Relaxed structures: Im-3m Na(110) on Pm-3m TiRu(110)

2 cells of Na(110) on 2 of TiRu(110), with [001] along [1-10]; the film is strained by +3.6% and +3.6% in the plane and −2.6% along its normal. The learned potential PET-MAD placed the film on the substrate, for up to three pairs of terminations. DFT then relaxed up to 6 Å on each side of the interface, with the rest of the substrate held and the rest of the film rigid, and the same atoms of each slab alone.

The interface (Na8Ru12Ti12), relaxed in r2SCAN+rVV10:
32
Lattice="0 4.3326 0 -6.1272 0 0 0 0 35.84" pbc="T T F"
Ti -6.122 2.167 6.831
Ti -3.058 2.167 6.831
Ru -4.587 4.33 6.998
Ru -1.523 4.33 6.998
Ru -4.593 2.165 9.026
Ru -1.529 2.165 9.026
Ti -6.123 4.332 8.959
Ti -3.059 4.332 8.959
Ti -3.065 2.166 11.171
Ti -0.002 2.166 11.171
Ru -4.594 4.332 11.196
Ru -1.531 4.332 11.196
Ti -0.001 0.003 13.337
Ru -4.596 2.166 13.327
Ru -1.532 2.166 13.327
Ti -3.064 4.33 13.337
Ru -4.596 0.001 15.482
Ru -1.533 0.001 15.482
Ti -3.065 2.158 15.523
Ti -0.001 2.176 15.523
Ru -4.598 2.168 17.552
Ru -1.534 2.167 17.552
Ti -0.001 0.05 17.671
Ti -3.064 4.284 17.672
Na -3.096 1.575 20.284
Na -0.033 2.776 20.287
Na -6.073 1.025 23.396
Na -3.01 3.346 23.391
Na -3.032 1.105 26.409
Na -6.096 3.271 26.409
Na -6.095 1.109 29.288
Na -3.032 3.275 29.288

The strained slab of Im-3m Na(110) alone (Na8), relaxed in r2SCAN+rVV10:
8
Lattice="0 4.3326 0 -6.1272 0 0 0 0 21.6" pbc="T T F"
Na -3.015 1.099 6.503
Na -6.075 3.272 6.512
Na -6.085 1.108 9.337
Na -3.015 3.275 9.329
Na -3.032 1.111 12.219
Na -6.096 3.277 12.219
Na -6.096 1.115 15.097
Na -3.032 3.281 15.097
